Relaxed structures from a DFT study of these cases:
- MoOCl4 adsorbed on α-cristobalite SiO2(101) with 4.9 single silanols per nm²
- the reaction O-H* + MoOCl4 → O-MoCl4(OH)* on α-cristobalite SiO2(101) with 4.9 single silanols per nm²
- the reaction O-H* + MoOCl4 → O-MoOCl3* + HCl on α-cristobalite SiO2(101) with 4.9 single silanols per nm²

They can include metastable forms and reference structures, such as a clean host or a free molecule. Learned potentials proposed many of the starting structures, and made any amorphous part.

A slab (Cl3H15MoO65Si32), relaxed in r2SCAN+rVV10 with the first 40 atoms held:
116
Lattice="12.8567 0 0 -2.0524 12.6918 0 0 0 27.5" pbc="T T F"
H 7.08 2.814 6
H 3.353 5.987 6
H -0.375 9.16 6
H 8.755 12.333 6
H 1.73 0.184 6.474
H 10.859 3.357 6.474
H 7.132 6.53 6.474
H 3.405 9.703 6.474
O 5.86 1.102 7.332
O 2.133 4.275 7.332
O 11.262 7.448 7.332
O 7.535 10.621 7.332
Si 6.589 2.542 7.355
Si 2.862 5.715 7.355
Si -0.866 8.888 7.355
Si 8.264 12.061 7.355
Si 2.254 0.294 7.843
O 9.266 0.518 7.774
Si 11.383 3.467 7.843
O 5.539 3.691 7.774
Si 7.656 6.64 7.843
O 1.812 6.864 7.774
Si 3.929 9.813 7.843
O 10.942 10.037 7.774
O 0 2.816 7.898
O 9.129 5.989 7.898
O 5.402 9.162 7.898
O 1.675 12.335 7.898
Si 5.232 0.017 8.345
O 2.383 1.84 8.29
Si 1.505 3.19 8.345
O 11.512 5.013 8.29
Si 10.634 6.363 8.345
O 7.785 8.186 8.29
Si 6.907 9.536 8.345
O 4.058 11.358 8.29
O 7.806 2.577 8.414
O 4.078 5.75 8.414
O 0.351 8.923 8.414
O 9.48 12.096 8.414
Si 5.372 4.892 8.849
Si 1.651 8.066 8.849
Si 9.105 1.717 8.852
O 10.404 2.677 8.865
O 6.682 5.84 8.867
O 2.954 9.021 8.862
Si 10.782 11.239 8.851
O -0.775 12.196 8.862
O 5.274 0.669 9.818
O 1.517 3.838 9.821
O 10.647 6.971 9.844
O 6.941 10.165 9.83
O 8.921 1.133 10.349
O 5.133 4.313 10.338
O 1.455 7.497 10.344
O 10.605 10.659 10.347
O 0.062 2.187 11.24
O 1.78 11.681 11.212
Si 4.608 0.409 11.258
Si 0.859 3.597 11.272
O 9.177 5.366 11.311
Si 10.015 6.762 11.312
O 5.508 8.49 11.252
Si 6.288 9.908 11.28
O 3.583 1.605 11.597
O -0.146 4.805 11.633
O 5.268 11.115 11.615
O 9.026 7.988 11.656
Si 9.405 1.325 11.883
Si 5.63 4.494 11.864
Si 1.962 7.71 11.867
Si -1.747 10.891 11.869
O 7.1 3.834 12.018
O 10.88 0.73 12.124
O 3.427 7.066 12.068
O -0.279 10.268 12.108
O 9.503 2.903 12.249
O 2.112 9.275 12.241
O -1.625 12.46 12.218
Si 8.621 4.24 12.315
O 5.798 6.052 12.256
O 5.77 0.421 12.384
Si 12.426 1.127 12.368
O 2.033 3.591 12.382
O 11.168 6.734 12.44
Si 4.967 7.436 12.364
O 7.446 9.932 12.408
Si 1.267 10.644 12.355
O 8.357 0.549 12.838
Si 3.337 2.717 12.751
O 4.611 3.714 12.843
Si -0.324 5.924 12.799
O 0.905 6.97 12.829
Si 8.797 9.13 12.788
O 10.062 10.135 12.839
Si 5.031 12.244 12.752
O -0.241 1.781 13.842
O 8.757 4.852 13.836
O 5.151 8.111 13.833
O 1.482 11.34 13.814
H 0.664 1.851 14.177
O 2.987 1.986 14.16
O 8.502 8.482 14.246
H 2.375 11.276 14.179
O 4.674 11.54 14.175
H 3.319 1.091 14.297
O -0.419 5.264 14.267
H 5.921 7.835 14.343
H 12.077 4.378 14.369
H 5.099 10.699 14.377
H 9.224 8.098 14.751
Cl 6.506 5.474 15.527
Cl 10.197 3.133 15.617
Mo 8.729 4.901 15.692
O 9.587 6.286 16.013
Cl 8.231 4.189 17.813

A slab (H16O64Si32), relaxed in r2SCAN+rVV10 with the first 40 atoms held:
112
Lattice="12.8567 0 0 -2.0524 12.6918 0 0 0 27.5" pbc="T T F"
H 7.08 2.814 6
H 3.353 5.987 6
H -0.375 9.16 6
H 8.755 12.333 6
H 1.73 0.184 6.474
H 10.859 3.357 6.474
H 7.132 6.53 6.474
H 3.405 9.703 6.474
O 5.86 1.102 7.332
O 2.133 4.275 7.332
O 11.262 7.448 7.332
O 7.535 10.621 7.332
Si 6.589 2.542 7.355
Si 2.862 5.715 7.355
Si -0.866 8.888 7.355
Si 8.264 12.061 7.355
Si 2.254 0.294 7.843
O 9.266 0.518 7.774
Si 11.383 3.467 7.843
O 5.539 3.691 7.774
Si 7.656 6.64 7.843
O 1.812 6.864 7.774
Si 3.929 9.813 7.843
O 10.942 10.037 7.774
O 0 2.816 7.898
O 9.129 5.989 7.898
O 5.402 9.162 7.898
O 1.675 12.335 7.898
Si 5.232 0.017 8.345
O 2.383 1.84 8.29
Si 1.505 3.19 8.345
O 11.512 5.013 8.29
Si 10.634 6.363 8.345
O 7.785 8.186 8.29
Si 6.907 9.536 8.345
O 4.058 11.358 8.29
O 7.806 2.577 8.414
O 4.078 5.75 8.414
O 0.351 8.923 8.414
O 9.48 12.096 8.414
Si 9.105 1.718 8.854
O 10.407 2.675 8.864
Si 5.378 4.892 8.854
O 6.68 5.848 8.863
Si 1.651 8.065 8.854
O 2.953 9.021 8.863
Si 10.78 11.238 8.853
O -0.775 12.194 8.863
O 5.25 0.661 9.822
O 1.52 3.832 9.824
O 10.646 7.004 9.825
O 6.923 10.18 9.823
O 8.915 1.142 10.351
O 5.188 4.322 10.354
O 1.461 7.496 10.354
O 10.591 10.665 10.352
O 0.035 2.197 11.246
O 5.448 8.535 11.242
O 1.717 11.711 11.239
Si 4.565 0.431 11.259
Si 0.836 3.606 11.263
O 9.169 5.367 11.253
Si 9.965 6.778 11.265
Si 6.239 9.949 11.26
O 3.555 1.649 11.58
O -0.168 4.828 11.586
O 8.96 7.999 11.59
O 5.227 11.165 11.583
Si 9.373 1.366 11.89
Si 5.646 4.542 11.894
Si 1.921 7.72 11.893
Si 11.051 10.892 11.89
O 10.843 0.761 12.158
O 9.489 2.936 12.247
O 7.115 3.936 12.161
O 3.39 7.114 12.158
O -0.337 10.286 12.158
O -1.688 12.462 12.246
O 5.761 6.111 12.259
O 2.038 9.289 12.255
O 5.72 0.449 12.392
Si 12.39 1.147 12.383
O 1.993 3.62 12.395
Si 8.664 4.315 12.387
O 11.124 6.799 12.395
Si 4.939 7.492 12.383
O 7.395 9.973 12.392
Si 1.211 10.669 12.381
Si 3.319 2.759 12.74
Si -0.406 5.941 12.742
Si 8.722 9.116 12.742
Si 4.992 12.278 12.739
O 8.312 0.587 12.832
O 4.584 3.762 12.834
O 0.86 6.943 12.836
O 9.989 10.117 12.834
O -0.227 1.819 13.847
O 5.177 8.177 13.843
O 1.451 11.354 13.841
O 8.905 4.981 13.853
O 2.972 2.021 14.15
H 0.679 1.774 14.181
H 9.813 4.938 14.185
O -0.756 5.212 14.155
H 6.082 8.127 14.182
O 8.368 8.396 14.159
H 2.357 11.31 14.176
O 4.641 11.546 14.151
H 3.354 1.151 14.307
H -0.342 4.362 14.34
H 5.032 10.681 14.317
H 8.804 7.564 14.366
